Relaxed crystal structures

CsSmCdTe3 (Cmcm), relaxed in r2SCAN+rVV10:
{"group": "Cmcm", "cell": {"a": 4.553, "b": 16.731, "c": 11.929}, "sites": [["Cs", "4c", 0, 0.2523, 0.25], ["Sm", "4a", 0, 0, 0], ["Cd", "4c", 0, 0.5404, 0.25], ["Te", "4c", 0, 0.9353, 0.25], ["Te", "8f", 0, 0.3732, 0.5491]]}

CsNdTe2 (R-3m), relaxed in r2SCAN+rVV10:
{"group": "R-3m", "cell": {"a": 4.632, "c": 26.674}, "sites": [["Cs", "3a", 0, 0, 0], ["Nd", "3b", 0, 0, 0.5], ["Te", "6c", 0, 0, 0.2324]]}

NaSmTe2 (R-3m), relaxed in r2SCAN+rVV10:
{"group": "R-3m", "cell": {"a": 4.478, "c": 22.341}, "sites": [["Na", "3a", 0, 0, 0], ["Sm", "3b", 0, 0, 0.5], ["Te", "6c", 0, 0, 0.2467]]}
